Relaxed structures: amorphous Ba0.5Ti0.5O0.91N0.39 on 4H-SiC

The learned potential PET-MAD made the insulator by melting and quenching. DFT then relaxed each cell, the stacks only partly.

A periodic stack with two interfaces, and hydrogen caps where the channel is cut (Ba21C120H24N20O45Si120Ti21), relaxed in r2SCAN:
371
Lattice="9.2284 5.328 0 -9.2284 5.328 0 0 0 49.3887" pbc="T T T"
Si 4.606 2.671 0.045
Si -1.532 2.639 0.3
Si 0.008 5.349 0.397
C 6.127 7.106 0.526
C 3.05 1.783 0.615
C -7.699 4.445 0.613
C -1.56 4.446 0.554
C -4.627 4.458 0.574
C 1.565 4.478 0.639
C -3.082 7.079 0.637
C 3.082 7.101 0.614
C -1.524 9.76 0.588
C 0.002 1.782 0.679
C 4.638 4.45 0.666
C 0.002 7.118 0.675
Si -7.686 4.439 2.485
Si 4.625 4.443 2.514
Si -4.625 4.454 2.461
Si -6.154 7.096 2.49
Si -3.087 7.097 2.496
Si 3.08 7.108 2.489
Si 6.141 7.095 2.505
Si -1.541 9.761 2.482
Si 0.006 1.766 2.556
Si -1.555 4.445 2.562
Si 1.558 4.447 2.554
Si 0.006 7.117 2.562
C -1.538 0.888 3.142
C 1.538 0.888 3.142
C -6.152 3.552 3.142
C -3.076 3.552 3.142
C 0 3.552 3.142
C 3.076 3.552 3.142
C 6.152 3.552 3.142
C -4.614 6.216 3.142
C -1.538 6.216 3.142
C 1.538 6.216 3.142
C 4.614 6.216 3.142
C 0 8.88 3.142
Si -1.538 0.888 5.036
Si 1.538 0.888 5.036
Si -6.152 3.552 5.036
Si -3.076 3.552 5.036
Si 0 3.552 5.036
Si 3.076 3.552 5.036
Si 6.152 3.552 5.036
Si -4.614 6.216 5.036
Si -1.538 6.216 5.036
Si 1.538 6.216 5.036
Si 4.614 6.216 5.036
Si 0 8.88 5.036
C -3.076 1.776 5.666
C 0 1.776 5.666
C 3.076 1.776 5.666
C -7.69 4.44 5.666
C -4.614 4.44 5.666
C -1.538 4.44 5.666
C 1.538 4.44 5.666
C 4.614 4.44 5.666
C 7.69 4.44 5.666
C -3.076 7.104 5.666
C 0 7.104 5.666
C 3.076 7.104 5.666
Si -3.076 1.776 7.554
Si 0 1.776 7.554
Si 3.076 1.776 7.554
Si -7.69 4.44 7.554
Si -4.614 4.44 7.554
Si -1.538 4.44 7.554
Si 1.538 4.44 7.554
Si 4.614 4.44 7.554
Si 7.69 4.44 7.554
Si -3.076 7.104 7.554
Si 0 7.104 7.554
Si 3.076 7.104 7.554
C 0 0 8.178
C -4.614 2.664 8.178
C -1.538 2.664 8.178
C 1.538 2.664 8.178
C 4.614 2.664 8.178
C -6.152 5.328 8.178
C -3.076 5.328 8.178
C 0 5.328 8.178
C 3.076 5.328 8.178
C 6.152 5.328 8.178
C -1.538 7.992 8.178
C 1.538 7.992 8.178
Si 0 0 10.071
Si -4.614 2.664 10.071
Si -1.538 2.664 10.071
Si 1.538 2.664 10.071
Si 4.614 2.664 10.071
Si -6.152 5.328 10.071
Si -3.076 5.328 10.071
Si 0 5.328 10.071
Si 3.076 5.328 10.071
Si 6.152 5.328 10.071
Si -1.538 7.992 10.071
Si 1.538 7.992 10.071
C -3.076 1.776 10.702
C 0 1.776 10.702
C 3.076 1.776 10.702
C -7.69 4.44 10.702
C -4.614 4.44 10.702
C -1.538 4.44 10.702
C 1.538 4.44 10.702
C 4.614 4.44 10.702
C 7.69 4.44 10.702
C -3.076 7.104 10.702
C 0 7.104 10.702
C 3.076 7.104 10.702
H -3.076 1.776 11.772
H 0 1.776 11.772
H 3.076 1.776 11.772
H -7.69 4.44 11.772
H -4.614 4.44 11.772
H -1.538 4.44 11.772
H 1.538 4.44 11.772
H 4.614 4.44 11.772
H 7.69 4.44 11.772
H -3.076 7.104 11.772
H 0 7.104 11.772
H 3.076 7.104 11.772
H -3.076 1.776 15.632
H 0 1.776 15.632
H 3.076 1.776 15.632
H -7.69 4.44 15.632
H -4.614 4.44 15.632
H -1.538 4.44 15.632
H 1.538 4.44 15.632
H 4.614 4.44 15.632
H 7.69 4.44 15.632
H -3.076 7.104 15.632
H 0 7.104 15.632
H 3.076 7.104 15.632
C -3.076 1.776 16.702
C 0 1.776 16.702
C 3.076 1.776 16.702
C -7.69 4.44 16.702
C -4.614 4.44 16.702
C -1.538 4.44 16.702
C 1.538 4.44 16.702
C 4.614 4.44 16.702
C 7.69 4.44 16.702
C -3.076 7.104 16.702
C 0 7.104 16.702
C 3.076 7.104 16.702
Si 0 0 17.333
Si -4.614 2.664 17.333
Si -1.538 2.664 17.333
Si 1.538 2.664 17.333
Si 4.614 2.664 17.333
Si -6.152 5.328 17.333
Si -3.076 5.328 17.333
Si 0 5.328 17.333
Si 3.076 5.328 17.333
Si 6.152 5.328 17.333
Si -1.538 7.992 17.333
Si 1.538 7.992 17.333
C 0 0 19.227
C -4.614 2.664 19.227
C -1.538 2.664 19.227
C 1.538 2.664 19.227
C 4.614 2.664 19.227
C -6.152 5.328 19.227
C -3.076 5.328 19.227
C 0 5.328 19.227
C 3.076 5.328 19.227
C 6.152 5.328 19.227
C -1.538 7.992 19.227
C 1.538 7.992 19.227
Si -3.076 1.776 19.85
Si 0 1.776 19.85
Si 3.076 1.776 19.85
Si -7.69 4.44 19.85
Si -4.614 4.44 19.85
Si -1.538 4.44 19.85
Si 1.538 4.44 19.85
Si 4.614 4.44 19.85
Si 7.69 4.44 19.85
Si -3.076 7.104 19.85
Si 0 7.104 19.85
Si 3.076 7.104 19.85
C -3.076 1.776 21.738
C 0 1.776 21.738
C 3.076 1.776 21.738
C -7.69 4.44 21.738
C -4.614 4.44 21.738
C -1.538 4.44 21.738
C 1.538 4.44 21.738
C 4.614 4.44 21.738
C 7.69 4.44 21.738
C -3.076 7.104 21.738
C 0 7.104 21.738
C 3.076 7.104 21.738
Si -1.538 0.888 22.369
Si 1.538 0.888 22.369
Si -6.152 3.552 22.369
Si -3.076 3.552 22.369
Si 0 3.552 22.369
Si 3.076 3.552 22.369
Si 6.152 3.552 22.369
Si -4.614 6.216 22.369
Si -1.538 6.216 22.369
Si 1.538 6.216 22.369
Si 4.614 6.216 22.369
Si 0 8.88 22.369
C -1.538 0.888 24.262
C 1.538 0.888 24.262
C -6.152 3.552 24.262
C -3.076 3.552 24.262
C 0 3.552 24.262
C 3.076 3.552 24.262
C 6.152 3.552 24.262
C -4.614 6.216 24.262
C -1.538 6.216 24.262
C 1.538 6.216 24.262
C 4.614 6.216 24.262
C 0 8.88 24.262
Si -3.067 1.772 24.9
Si 0.001 1.772 24.902
Si 3.069 1.776 24.893
Si -7.693 4.441 24.887
Si -4.616 4.437 24.887
Si -1.537 4.434 24.894
Si 1.54 4.438 24.889
Si 4.606 4.438 24.887
Si -3.075 7.103 24.888
Si 0.002 7.101 24.881
Si 3.08 7.104 24.887
Si -1.536 9.763 24.891
C 0.011 1.758 26.779
C 3.062 1.773 26.804
C -4.614 4.436 26.775
C -1.536 4.434 26.792
C 1.544 4.435 26.754
C 4.589 4.433 26.767
C -3.075 7.095 26.787
C 0.007 7.091 26.779
C 3.09 7.11 26.759
C 6.186 7.08 26.813
C -1.534 9.742 26.774
C 1.532 9.766 26.758
Si 1.543 7.987 27.34
Si -4.588 2.651 27.392
Si -1.48 2.659 27.44
Si 1.518 2.672 27.42
Si 4.593 2.67 27.354
Si -6.169 5.323 27.38
Si -3.081 5.301 27.394
Si 0.024 5.313 27.371
Si 3.053 5.346 27.45
Si 6.144 5.26 27.364
Si -1.513 7.984 27.389
Si -0.006 10.637 27.464
O -6.19 5.219 29.04
O 0.05 5.247 29.02
O 6.085 5.236 29.011
O 2.995 5.426 29.04
O -4.572 7.965 29.024
O 1.589 8.013 28.999
N -4.499 2.674 29.143
O 1.411 2.752 29.055
O -3.121 5.389 29.065
O -1.548 7.869 29.055
O -0.045 10.568 29.053
N -1.426 2.688 29.21
Ti 6.248 6.937 29.706
Ti -3.092 7.104 29.724
Ti 3.104 8.806 29.719
Ti -0.008 3.699 30.027
Ba 3.752 4.252 30.911
Ba -8.195 5.858 31.032
Ba 0.314 7.152 31.136
O 6.092 6.766 31.417
O 2.849 8.982 31.401
O -0.858 4.645 31.457
O -3.169 7.147 31.459
O 1.194 3.195 31.579
Ba -3.469 4.078 31.834
O -0.414 8.958 32.843
Ti -0.011 3.8 33.002
O -0.871 2.293 33.345
O 4.128 4.946 33.528
Ba 6.746 5.587 33.579
O -4.526 5.374 33.702
O 1.602 6.886 33.657
Ba -2.519 6.955 34.091
Ba 3.102 2.293 34.227
O -0.936 5.065 34.16
O 1.3 4.073 34.299
Ti 3.284 6.376 34.347
Ti 0.53 8.723 34.405
N 4.639 7.682 34.59
Ti -5.074 4.147 34.964
N -7.001 4.247 35.043
Ti 0.591 5.651 35.301
N -0.359 10.108 35.409
O -0.28 7.347 35.491
Ba -1.028 2.605 35.948
O 2.55 5.869 35.983
O 1.48 1.741 36.083
O -4.194 7.698 36.096
Ti -8.019 5.252 36.31
N -4.183 4.66 36.606
O 0.08 4.826 36.829
Ti -4.269 6.37 37.361
Ba -1.61 8.962 37.411
O 6.82 6.279 37.526
Ba 2.296 3.621 37.593
Ba 4.404 7.675 37.8
N 1.036 9.78 38.067
O -5.833 6.619 38.362
O -2.964 6.794 38.581
N -0.003 2.223 39.075
Ba -1.4 4.733 39.088
Ti -6.878 5.211 39.133
Ti -1.684 1.246 39.178
N -5.652 3.982 39.795
O -2.853 2.441 39.884
O 7.416 5.043 40.142
O 2.443 3.431 40.224
Ti 1.092 2.236 40.564
Ba -4.493 7.449 40.746
O -0.291 6.041 40.917
Ba -0.151 8.548 40.917
N -7.33 5.732 41.029
Ti -5.895 4.315 41.584
O 0.279 2.933 42.048
Ba 1.95 5.139 42.064
Ba 5.571 6.795 42.09
O -4.454 5.185 42.41
O -2.413 7.87 42.444
N 2.844 7.967 42.358
O 4.593 4.385 42.609
Ba -1.585 5.58 42.918
Ba 0.391 0.754 43.393
Ti 6.041 3.778 43.538
O 7.156 5.215 43.662
O 0.559 6.652 44.078
Ti 2.074 7.807 44.102
Ba -5.178 5.868 44.932
N 1.903 9.405 45.011
O 1.763 1.699 45.177
N -3.479 8.387 45.326
O 3.073 7.054 45.429
Ba -0.776 9.395 45.989
Ba 1.054 5.498 46.462
Ti 2.8 8.613 46.71
Ti 4.816 4.339 46.777
Ti 1.531 1.235 46.916
Ti -3.042 7.167 46.951
N -6.359 5.317 47.547
N -3.149 5.395 47.488
N 6.132 5.21 47.579
N 4.677 2.735 47.739
N 1.334 2.848 47.721
O 3.247 5.171 47.736
N -1.481 7.739 47.697
N 1.451 7.908 47.665
O 4.369 8.118 47.691
O 0.029 0.293 47.764
Si -3.144 5.341 49.185
Si -4.671 2.71 49.291
Si -6.174 5.338 49.263
Si 6.169 5.284 49.277
Si 0.002 0.012 49.382
Si 1.523 2.71 49.377
Si 3.153 5.336 49.362
Si -1.545 7.954 49.36
Si 1.538 7.993 49.355
